Relaxed surfaces of Ta2S (P4/nmm)

Miller indices refer to the conventional cell with roughly a = 3.3 Å, c = 9.1 Å. A slab's termination, or an adsorbate's site, needn't be the most stable one. Unless it was free, the lattice is the bulk crystal's, which may come from another functional.

A (001) slab (4 S and 8 Ta atoms), relaxed in r2SCAN+rVV10:
12
Lattice="3.3091 0 0 0 3.3091 0 0 0 31.0716" pbc="T T F"
S 0.827 0.827 7.428
Ta 2.482 2.482 8.456
Ta 0.827 0.827 10.125
Ta 2.482 2.482 11.671
Ta 0.827 0.827 13.385
S 2.482 2.482 14.355
S 0.827 0.827 16.717
Ta 2.482 2.482 17.686
Ta 0.827 0.827 19.401
Ta 2.482 2.482 20.947
Ta 0.827 0.827 22.615
S 2.482 2.482 23.644
